Relaxed structures from a DFT study of Al on Zr's site in HfZrO4 (Pc)

They can include metastable forms and reference structures, such as a clean host or a free molecule. Learned potentials proposed many of the starting structures, and made any amorphous part.

A periodic cell (AlHf24O96Zr23, charge -1), relaxed in HSE06:
144
Lattice="-5.2703 -10.0914 5.0721 -5.2277 5.0457 -10.1443 5.2845 -5.0457 -10.1443" pbc="T T T"
Zr -0.113 -1.197 -17.736
O -1.375 0.191 -16.478
O -1.375 -4.855 -16.44
O -0.678 -2.199 -15.945
Hf 0.228 -3.915 -15.167
Hf -2.398 -1.182 -15.226
Hf -2.351 -6.226 -15.142
O -3.78 -0.181 -13.965
O -3.75 -5.203 -13.933
O -1.019 -4.995 -13.875
O -1.162 0.168 -13.945
O -4.518 -7.901 -13.404
O -4.52 -2.866 -13.399
O 0.749 -2.825 -13.419
O -1.881 -2.213 -13.441
O -1.866 -7.226 -13.335
Zr -2.746 -8.904 -12.655
Zr -5.373 -6.225 -12.663
Zr -2.711 -3.881 -12.656
Zr 2.51 -3.886 -12.688
Zr -0.121 -1.19 -12.673
Zr -2.745 1.182 -12.682
Al -0.301 -6.349 -12.505
O 1.146 -5.314 -11.554
O -4.029 -10.265 -11.393
O -1.401 -9.924 -11.386
O -4.019 -5.231 -11.387
O -1.4 -4.925 -11.406
O 3.863 -4.872 -11.404
O -4.008 -0.181 -11.421
O -1.385 0.179 -11.4
O -5.941 -7.228 -10.866
O -0.7 -7.249 -10.881
O -3.312 -2.864 -10.866
O 1.924 -2.9 -10.859
O -5.944 -2.177 -10.868
O -0.709 -2.227 -10.896
O -3.33 2.207 -10.893
O -3.331 -7.906 -10.849
Hf 2.81 -6.224 -10.168
Hf 0.19 -3.944 -10.22
Hf -5.058 1.176 -10.157
Hf -2.441 -11.284 -10.131
Hf -5.061 -8.914 -10.132
Hf 0.178 -8.907 -10.128
Hf -2.439 -6.229 -10.132
Hf -5.056 -3.859 -10.136
Hf -2.421 -1.182 -10.139
O -3.801 -10.258 -8.868
O -1.178 -9.91 -8.859
O -3.801 -5.219 -8.853
O 1.435 -5.234 -8.933
O -6.41 -4.863 -8.861
O -1.18 -4.867 -8.881
O 4.073 -4.868 -8.878
O -3.804 -0.171 -8.902
O -6.436 0.193 -8.873
O -1.162 0.166 -8.881
O 0.721 -2.877 -8.368
O -7.158 -2.174 -8.358
O -4.535 2.188 -8.373
O -1.893 -12.278 -8.347
O -4.537 -7.907 -8.323
O 0.708 -7.918 -8.318
O -7.147 -7.229 -8.34
O -1.907 -7.231 -8.336
O 3.334 -7.216 -8.337
O -4.526 -2.85 -8.345
O -1.91 -2.171 -8.331
Zr -0.13 -11.269 -7.592
Zr -2.767 -8.909 -7.59
Zr 2.487 -8.908 -7.588
Zr -5.384 -6.212 -7.574
Zr -0.151 -6.231 -7.606
Zr -2.772 -3.851 -7.587
Zr 2.478 -3.868 -7.63
Zr -7.999 -3.841 -7.577
Zr -5.398 -1.171 -7.614
Zr -0.121 -1.204 -7.609
Zr -2.774 1.183 -7.602
O 1.23 -5.227 -6.361
O -4.034 -0.186 -6.374
O -4.027 -10.287 -6.32
O 1.224 -10.269 -6.313
O -1.409 -9.916 -6.316
O -9.283 -5.214 -6.318
O -4.036 -5.201 -6.291
O -6.658 -4.865 -6.311
O -1.402 -4.864 -6.335
O -1.386 0.197 -6.334
O -3.348 2.22 -5.852
O -0.715 -12.292 -5.792
O -3.34 -7.888 -5.792
O 1.909 -7.891 -5.797
O -5.969 -7.242 -5.789
O -0.719 -7.231 -5.789
O 1.933 -2.853 -5.812
O -8.575 -2.846 -5.755
O -3.327 -2.841 -5.777
O -5.972 -2.203 -5.834
O -0.682 -2.2 -5.818
Hf 0.191 -13.959 -5.055
Hf -2.448 -11.293 -5.066
Hf -5.067 -8.914 -5.063
Hf 0.191 -8.907 -5.057
Hf -7.695 -6.217 -5.058
Hf -2.452 -6.195 -5.052
Hf 0.194 -3.875 -5.079
Hf -2.415 -1.155 -5.072
Hf -5.063 -3.791 -4.986
O -3.626 0.006 -3.952
O -3.805 -10.265 -3.8
O -1.178 -9.922 -3.798
O -9.071 -5.219 -3.793
O -3.815 -5.154 -3.768
O -6.44 -4.861 -3.782
O -1.181 -4.863 -3.816
O -1.091 0.157 -3.796
O -1.919 -12.271 -3.261
O -4.54 -7.897 -3.273
O -7.168 -7.229 -3.272
O -1.927 -7.218 -3.267
O 0.727 -2.863 -3.29
O -1.896 -2.163 -3.27
O -4.582 -2.701 -3.204
Zr -2.774 -8.906 -2.527
Zr -5.411 -6.228 -2.511
Zr -0.155 -6.221 -2.541
Zr -2.825 -3.775 -2.504
Zr -0.119 -1.184 -2.524
O -4.03 -10.273 -1.255
O -1.421 -4.849 -1.27
O -1.41 -9.899 -1.25
O -4.061 -5.219 -1.241
O -3.342 -7.885 -0.736
O -5.973 -7.239 -0.717
O -3.34 -2.887 -0.666
O -0.73 -2.195 -0.735
Hf -2.447 -11.269 0.011
Hf -5.063 -8.912 0.012
Hf -2.461 -6.199 -0.006
O -3.782 -10.253 1.282
O -3.83 -5.225 1.283
O -4.544 -7.901 1.82

A periodic cell (AlHf24O96Zr23, charge -1), relaxed in DD-r2SCAN (20.5% exact exchange):
144
Lattice="-5.2573 -10.0683 5.0593 -5.2122 5.0342 -10.1186 5.2723 -5.0342 -10.1186" pbc="T T T"
Zr -0.111 -1.195 -17.69
O -1.363 -4.844 -16.399
O -1.364 0.192 -16.434
O -0.675 -2.193 -15.89
Hf -2.395 -1.18 -15.186
Hf -2.347 -6.21 -15.102
Hf 0.225 -3.91 -15.128
O -3.752 -5.203 -13.898
O -3.781 -0.191 -13.93
O -1.169 0.174 -13.911
O -1.033 -4.97 -13.841
O -4.514 -7.897 -13.357
O -4.516 -2.875 -13.352
O 0.738 -2.832 -13.372
O -1.886 -2.197 -13.393
O -1.866 -7.196 -13.284
Zr 2.501 -3.883 -12.655
Zr -2.739 -8.885 -12.622
Zr -5.359 -6.211 -12.63
Zr -2.701 -3.879 -12.626
Zr -0.122 -1.188 -12.641
Zr -2.738 1.175 -12.649
Al -0.301 -6.339 -12.461
O 1.148 -5.313 -11.519
O -4.012 -10.247 -11.362
O -1.39 -9.9 -11.355
O -4 -5.226 -11.356
O -1.387 -4.921 -11.379
O 3.859 -4.861 -11.373
O -3.99 -0.188 -11.389
O -1.375 0.179 -11.368
O -0.706 -2.222 -10.855
O -3.319 2.196 -10.851
O -3.32 -7.895 -10.807
O -5.924 -7.21 -10.824
O -0.696 -7.233 -10.838
O -3.3 -2.867 -10.824
O 1.921 -2.902 -10.816
O -5.926 -2.17 -10.826
Hf 0.187 -3.94 -10.191
Hf -2.437 -11.259 -10.104
Hf -5.05 -8.898 -10.105
Hf 0.176 -8.894 -10.1
Hf -2.434 -6.215 -10.105
Hf 2.799 -6.211 -10.141
Hf -5.044 -3.855 -10.109
Hf -2.417 -1.18 -10.113
Hf -5.047 1.169 -10.13
O 1.421 -5.234 -8.91
O -1.188 -4.85 -8.86
O 4.053 -4.853 -8.857
O -3.804 -0.181 -8.88
O -6.428 0.198 -8.852
O -1.169 0.171 -8.858
O -3.801 -10.245 -8.847
O -1.185 -9.884 -8.838
O -3.801 -5.217 -8.832
O -6.403 -4.846 -8.839
O -1.898 -12.244 -8.315
O -4.535 -7.903 -8.29
O 0.696 -7.915 -8.284
O -7.138 -7.204 -8.307
O -1.912 -7.206 -8.303
O 3.315 -7.191 -8.303
O -4.523 -2.857 -8.313
O 0.709 -2.884 -8.335
O -7.149 -2.161 -8.327
O -1.915 -2.158 -8.298
O -4.532 2.169 -8.341
Zr -0.132 -11.245 -7.57
Zr -2.761 -8.893 -7.569
Zr 2.479 -8.892 -7.568
Zr -5.371 -6.2 -7.554
Zr -0.151 -6.217 -7.585
Zr 2.47 -3.864 -7.608
Zr -7.978 -3.836 -7.556
Zr -2.766 -3.847 -7.567
Zr -5.385 -1.169 -7.594
Zr -0.123 -1.202 -7.587
Zr -2.768 1.176 -7.582
O -4.017 -0.193 -6.355
O -4.011 -10.27 -6.301
O 1.228 -10.254 -6.293
O -1.399 -9.893 -6.298
O -9.252 -5.208 -6.3
O -4.02 -5.195 -6.273
O 1.233 -5.222 -6.341
O -6.633 -4.852 -6.29
O -1.393 -4.853 -6.317
O -1.377 0.197 -6.315
O -0.712 -12.263 -5.762
O -3.33 -7.876 -5.763
O 1.905 -7.88 -5.768
O -5.953 -7.224 -5.76
O -0.717 -7.213 -5.759
O 1.928 -2.853 -5.783
O -5.957 -2.197 -5.808
O -0.68 -2.193 -5.788
O -3.34 2.208 -5.824
O -8.552 -2.847 -5.724
O -3.318 -2.842 -5.748
Hf -2.445 -11.269 -5.052
Hf 0.189 -3.871 -5.063
Hf -2.414 -1.153 -5.057
Hf 0.187 -13.933 -5.041
Hf -5.057 -8.899 -5.049
Hf 0.187 -8.893 -5.043
Hf -7.678 -6.202 -5.043
Hf -2.449 -6.181 -5.037
Hf -5.054 -3.787 -4.974
O -3.631 -0.007 -3.937
O -3.807 -10.252 -3.791
O -1.187 -9.895 -3.789
O -9.057 -5.217 -3.784
O -3.817 -5.151 -3.759
O -6.434 -4.844 -3.772
O -1.192 -4.844 -3.805
O -1.101 0.163 -3.787
O -4.539 -7.892 -3.254
O -7.16 -7.204 -3.252
O 0.714 -2.87 -3.269
O -1.924 -12.235 -3.24
O -1.933 -7.193 -3.247
O -4.581 -2.701 -3.184
O -1.901 -2.149 -3.25
Zr -2.769 -8.89 -2.52
Zr -5.398 -6.214 -2.504
Zr -0.157 -6.209 -2.534
Zr -2.819 -3.771 -2.497
Zr -0.121 -1.182 -2.516
O -1.413 -4.837 -1.266
O -4.015 -10.255 -1.249
O -1.401 -9.875 -1.244
O -4.045 -5.214 -1.237
O -3.334 -7.873 -0.721
O -5.957 -7.221 -0.701
O -0.729 -2.189 -0.718
O -3.33 -2.888 -0.649
Hf -2.444 -11.243 0.013
Hf -5.054 -8.897 0.014
Hf -2.458 -6.185 -0.005
O -3.784 -10.24 1.278
O -3.832 -5.224 1.279
O -4.542 -7.897 1.828

A periodic cell (AlHf24O96Zr23, charge -1), relaxed in r2SCAN:
144
Lattice="-5.2808 -10.1022 5.078 -5.2348 5.0511 -10.1561 5.2962 -5.0511 -10.1561" pbc="T T T"
Zr -0.11 -1.2 -17.757
O -1.373 -4.858 -16.453
O -1.373 0.194 -16.491
O -0.677 -2.204 -15.947
Hf -2.355 -6.233 -15.16
Hf 0.227 -3.925 -15.185
Hf -2.402 -1.184 -15.246
O -3.791 -0.194 -13.982
O -1.168 0.175 -13.962
O -3.759 -5.221 -13.948
O -1.021 -4.996 -13.89
O -4.537 -7.925 -13.408
O -4.539 -2.885 -13.402
O 0.738 -2.844 -13.423
O -1.896 -2.205 -13.447
O -1.877 -7.221 -13.336
Zr -2.749 -8.916 -12.671
Zr -5.38 -6.232 -12.679
Zr -2.713 -3.889 -12.673
Zr 2.517 -3.895 -12.703
Zr -0.12 -1.192 -12.69
Zr -2.749 1.178 -12.699
Al -0.304 -6.357 -12.512
O 1.149 -5.331 -11.563
O -4.033 -10.282 -11.401
O -1.4 -9.934 -11.393
O -4.022 -5.243 -11.394
O -1.396 -4.938 -11.419
O 3.873 -4.877 -11.411
O -4.011 -0.19 -11.428
O -1.384 0.18 -11.407
O -0.7 -7.26 -10.881
O -5.95 -7.237 -10.862
O -3.315 -2.873 -10.862
O 1.929 -2.908 -10.854
O -5.953 -2.181 -10.864
O -0.71 -2.234 -10.894
O -3.335 2.206 -10.89
O -3.335 -7.919 -10.845
Hf 2.813 -6.232 -10.181
Hf 0.19 -3.954 -10.233
Hf -2.426 -1.184 -10.152
Hf -5.068 1.172 -10.17
Hf -2.446 -11.298 -10.144
Hf -5.071 -8.928 -10.145
Hf 0.177 -8.923 -10.14
Hf -2.445 -6.237 -10.143
Hf -5.066 -3.868 -10.149
O -3.813 -10.282 -8.879
O -1.184 -9.914 -8.869
O 1.432 -5.252 -8.945
O -3.812 -5.238 -8.863
O -6.425 -4.86 -8.87
O -1.187 -4.864 -8.894
O 4.076 -4.867 -8.889
O -3.815 -0.184 -8.913
O -6.452 0.202 -8.884
O -1.169 0.173 -8.89
O 0.709 -2.896 -8.367
O -7.185 -2.165 -8.358
O -4.556 2.174 -8.373
O -1.91 -12.282 -8.347
O -4.558 -7.932 -8.321
O 0.696 -7.942 -8.317
O -7.173 -7.226 -8.338
O -1.924 -7.228 -8.335
O 3.326 -7.213 -8.335
O -4.547 -2.868 -8.345
O -1.926 -2.164 -8.33
Zr -0.13 -11.282 -7.601
Zr -2.772 -8.923 -7.599
Zr 2.491 -8.921 -7.598
Zr -5.393 -6.22 -7.583
Zr -0.151 -6.238 -7.616
Zr -2.776 -3.859 -7.597
Zr 2.483 -3.877 -7.64
Zr -8.011 -3.849 -7.586
Zr -5.408 -1.173 -7.625
Zr -0.121 -1.207 -7.617
Zr -2.779 1.18 -7.612
O 1.235 -5.239 -6.362
O -4.04 -0.194 -6.375
O -4.032 -10.306 -6.321
O 1.229 -10.288 -6.312
O -1.409 -9.926 -6.317
O -9.297 -5.225 -6.319
O -4.042 -5.212 -6.292
O -6.667 -4.869 -6.31
O -1.402 -4.869 -6.338
O -1.387 0.198 -6.334
O -0.716 -12.308 -5.783
O -3.346 -7.899 -5.783
O 1.912 -7.903 -5.788
O -5.979 -7.252 -5.779
O -0.72 -7.24 -5.779
O 1.937 -2.86 -5.803
O -3.332 -2.848 -5.769
O -5.983 -2.207 -5.829
O -0.682 -2.204 -5.808
O -3.355 2.219 -5.845
O -8.59 -2.853 -5.743
Hf 0.19 -13.98 -5.061
Hf -2.454 -11.307 -5.072
Hf -5.078 -8.929 -5.07
Hf 0.188 -8.921 -5.063
Hf -7.711 -6.224 -5.064
Hf -2.459 -6.201 -5.058
Hf 0.191 -3.884 -5.085
Hf -2.423 -1.157 -5.078
Hf -5.075 -3.798 -4.992
O -3.64 -0.007 -3.953
O -3.817 -10.288 -3.804
O -1.186 -9.926 -3.802
O -9.092 -5.237 -3.797
O -3.829 -5.171 -3.772
O -6.457 -4.859 -3.785
O -1.192 -4.857 -3.819
O -1.099 0.166 -3.799
O -1.936 -12.274 -3.253
O -4.563 -7.921 -3.267
O -7.196 -7.227 -3.265
O -1.945 -7.215 -3.26
O 0.714 -2.883 -3.283
O -1.912 -2.153 -3.263
O -4.603 -2.709 -3.199
Zr -2.779 -8.92 -2.531
Zr -5.421 -6.236 -2.515
Zr -0.157 -6.228 -2.546
Zr -2.832 -3.782 -2.509
Zr -0.119 -1.187 -2.527
O -1.423 -4.853 -1.267
O -4.036 -10.29 -1.25
O -1.411 -9.908 -1.244
O -4.068 -5.231 -1.237
O -3.349 -7.896 -0.722
O -5.984 -7.249 -0.701
O -3.347 -2.893 -0.652
O -0.733 -2.199 -0.719
Hf -2.454 -11.282 0.011
Hf -5.075 -8.926 0.012
Hf -2.469 -6.206 -0.007
O -3.794 -10.276 1.284
O -3.844 -5.243 1.285
O -4.566 -7.924 1.834
